Relaxed point defects in Zn2SiS4 (I-42m)

Each is one defect in a periodic cell, named by the atoms that it adds and removes. Nearby atoms may have rearranged, and its site needn't be the most stable one. Unless it was free, the lattice is the bulk crystal's, which may come from another functional.

Si in place of one Zn atom (S32Si9Zn15, charge +1, atomic moments summing to 0.6 μB), relaxed in r2SCAN:
56
Lattice="-10.941 0 0 0 -10.941 0 -5.4705 -5.4705 9.6722" pbc="T T T"
Si -10.859 -5.521 0.022
S -9.729 -9.603 1.132
S -4.212 -9.639 1.068
S -6.751 -6.758 1.08
S -9.631 -4.168 1.092
S -4.156 -4.201 1.105
S -6.78 -1.28 1.098
S -1.306 -1.295 1.083
S -1.143 -6.864 1.27
Zn -2.833 -11.004 2.33
Zn -8.195 -10.942 2.432
Zn -5.482 -8.206 2.397
Zn -8.101 -5.377 2.358
Zn -10.944 -2.733 2.402
Zn -5.464 -2.734 2.398
Zn -2.764 -5.477 2.478
Si -10.862 -8.246 2.59
S -9.493 -12.39 3.707
S -4.039 -12.395 3.723
S -12.511 -9.506 3.661
S -6.931 -9.471 3.717
S -4.069 -6.92 3.738
S -9.402 -6.801 3.718
S -12.388 -4.016 3.718
S -6.883 -4.002 3.746
Si -8.204 -13.668 4.829
Si -2.734 -13.669 4.83
Si -8.178 -8.189 4.859
Si -2.801 -8.2 4.856
S -12.382 -12.377 5.924
S -6.918 -12.369 5.923
S -9.503 -9.474 5.912
S -12.404 -6.934 5.915
S -9.498 -4.018 5.924
S -4.028 -4.02 5.923
S -4.047 -9.499 5.973
S -6.904 -6.93 5.99
Zn -10.942 -13.673 7.242
Zn -5.474 -13.668 7.219
Zn -8.218 -10.949 7.232
Zn -10.946 -8.202 7.248
Zn -13.687 -5.467 7.229
Zn -8.232 -5.465 7.243
Zn -13.658 -10.946 7.251
Zn -5.484 -8.237 7.332
S -12.257 -15.116 8.542
S -6.787 -15.094 8.539
S -15.088 -12.272 8.563
S -9.634 -12.239 8.559
S -6.753 -9.752 8.632
S -12.207 -9.662 8.556
S -15.138 -6.723 8.586
S -9.679 -6.748 8.555
Si -10.975 -5.462 9.649
Si -5.534 -5.456 9.639
Si -10.917 -10.948 9.659

One Zn vacancy (S64Si16Zn31, charge -2), relaxed in r2SCAN:
111
Lattice="0 -10.941 -9.6722 -10.941 0 -9.6722 10.941 0 -9.6722" pbc="T T T"
Zn -2.652 -10.886 -26.533
S -1.42 -9.428 -25.328
Si -2.722 -8.267 -24.239
S -4.057 -9.485 -23.067
S 1.484 -9.471 -23.078
S -1.482 -6.942 -23.078
Zn -2.753 -10.919 -21.795
Zn 2.74 -10.912 -21.781
Zn -5.478 -8.216 -21.755
Zn 0.001 -8.207 -21.819
Zn -2.737 -5.5 -21.781
S -1.282 -9.654 -20.467
S 1.282 -6.757 -20.469
S -1.288 -4.198 -20.465
S -6.765 -9.662 -20.439
S 4.198 -9.658 -20.445
S -4.197 -6.753 -20.446
Si -0.004 -10.939 -19.357
Si 0.005 -5.473 -19.357
Si -10.884 -10.925 -19.284
Si 5.482 -10.938 -19.331
Si -5.481 -5.474 -19.33
S -4.185 -9.658 -18.243
S 1.284 -9.659 -18.237
S 6.764 -9.673 -18.217
S -9.727 -9.621 -18.194
S -1.282 -6.755 -18.237
S 4.186 -6.756 -18.243
S -6.763 -6.74 -18.218
S -4.184 -4.184 -18.232
S 1.271 -4.192 -18.223
S -1.297 -1.293 -18.242
Zn -8.266 -10.856 -16.993
Zn -5.503 -8.223 -16.928
Zn 0.001 -8.207 -16.927
Zn 5.504 -8.19 -16.927
Zn -8.288 -5.527 -16.861
Zn -2.732 -5.466 -16.922
Zn 2.741 -5.474 -16.931
Zn -5.467 -2.737 -16.91
Zn -0.016 -2.703 -16.927
S -9.522 -6.984 -15.655
S -6.916 -9.501 -15.611
S -1.452 -9.49 -15.617
S 4.015 -9.477 -15.628
S -4.015 -6.935 -15.629
S 1.451 -6.923 -15.614
S 6.915 -6.91 -15.61
S -6.927 -4.018 -15.627
S -1.451 -4.02 -15.609
S 4.021 -4.021 -15.621
S -4.014 -1.451 -15.624
S 1.464 -1.441 -15.634
Si -8.219 -8.145 -14.567
Si -2.733 -8.202 -14.498
Si 2.733 -8.21 -14.496
Si -8.196 -2.738 -14.507
Si -2.745 -2.732 -14.507
Si 2.731 -2.724 -14.524
S -4.008 -9.495 -13.389
S 1.449 -9.489 -13.383
S -6.883 -6.928 -13.395
S -1.448 -6.925 -13.384
S 4.008 -6.919 -13.386
S -9.482 -4.028 -13.409
S -4.017 -4.027 -13.39
S 1.453 -4.009 -13.406
S 6.92 -4.02 -13.399
S 4.022 -1.453 -13.4
S -6.923 -1.445 -13.39
S -1.457 -1.444 -13.408
Zn -5.462 -8.198 -12.084
Zn -8.186 -5.494 -12.123
Zn -2.711 -5.456 -12.057
Zn 2.707 -5.468 -12.074
Zn -10.931 -2.742 -12.097
Zn -5.47 -2.737 -12.09
Zn -0.009 -2.731 -12.096
Zn 5.47 -2.737 -12.091
Zn -8.228 -0.017 -12.056
Zn 0 -8.208 -12.035
S -1.268 -9.689 -10.774
S -4.176 -6.75 -10.768
S 1.265 -6.724 -10.776
S -6.761 -4.188 -10.785
S -1.278 -4.152 -10.782
S 4.187 -4.185 -10.78
S -9.665 -1.318 -10.783
S -4.181 -1.282 -10.787
S 1.288 -1.272 -10.795
S 6.753 -1.286 -10.783
Si -5.466 -5.462 -9.672
Si -5.476 -0.01 -9.671
Si -0.058 -5.487 -9.612
S -4.185 -4.195 -8.552
S 1.297 -4.18 -8.57
S -6.756 -1.277 -8.551
S -1.27 -1.281 -8.552
S 4.188 -1.288 -8.558
S -1.216 -6.792 -8.522
Zn -2.675 -5.557 -7.321
Zn 0.018 -2.768 -7.254
Zn -5.471 -2.737 -7.272
Zn -2.741 -0.002 -7.26
Zn 2.735 -0.007 -7.249
S -1.464 -4.029 -5.963
S -4.023 -1.452 -5.948
S 1.451 -1.449 -5.935
Si -2.732 -2.747 -4.851
S -1.452 -1.463 -3.735
Zn -2.706 -0.004 -2.404

In in place of one Si atom (InS32Si7Zn16, charge -1), loosely relaxed in r2SCAN:
56
Lattice="-10.941 0 0 0 -10.941 0 -5.4705 -5.4705 9.6722" pbc="T T T"
In -10.938 -10.939 0.004
Si -5.47 -10.94 0.006
Si -10.938 -5.467 0.004
Si -5.469 -5.468 0.006
S -4.189 -9.675 1.142
S -6.76 -6.758 1.105
S -1.263 -6.747 1.141
S -9.674 -4.185 1.141
S -4.179 -4.176 1.105
S -6.752 -1.264 1.141
S -9.448 -9.446 1.191
S -1.491 -1.489 1.187
Zn -2.754 -11.026 2.449
Zn -5.471 -8.208 2.421
Zn -8.206 -5.468 2.422
Zn -2.732 -5.467 2.422
Zn -11.027 -2.754 2.45
Zn -5.469 -2.732 2.422
Zn -8.182 -10.854 2.452
Zn -10.854 -8.181 2.45
S -9.505 -12.375 3.665
S -12.37 -9.508 3.666
S -4.003 -6.936 3.719
S -6.933 -4.005 3.727
S -4.068 -12.422 3.805
S -6.867 -9.459 3.809
S -9.457 -6.868 3.805
S -12.422 -4.068 3.809
Si -8.237 -13.641 4.8
Si -13.639 -8.239 4.793
Si -8.17 -8.17 4.885
Si -2.767 -2.766 4.889
S -6.943 -12.331 5.867
S -3.991 -9.543 5.863
S -12.337 -6.945 5.864
S -9.548 -3.992 5.866
S -12.399 -12.396 5.951
S -9.479 -9.477 5.951
S -6.9 -6.897 6.01
S -4.043 -4.04 6.005
Zn -10.937 -13.675 7.25
Zn -5.552 -13.651 7.221
Zn -13.678 -10.938 7.249
Zn -8.202 -10.942 7.25
Zn -10.94 -8.2 7.248
Zn -5.381 -8.227 7.22
Zn -13.655 -5.554 7.219
Zn -8.229 -5.383 7.222
S -12.214 -15.15 8.53
S -6.957 -14.921 8.485
S -15.146 -12.217 8.536
S -6.729 -9.663 8.531
S -14.921 -6.958 8.486
S -9.662 -6.732 8.537
S -9.653 -12.226 8.572
S -12.224 -9.654 8.566
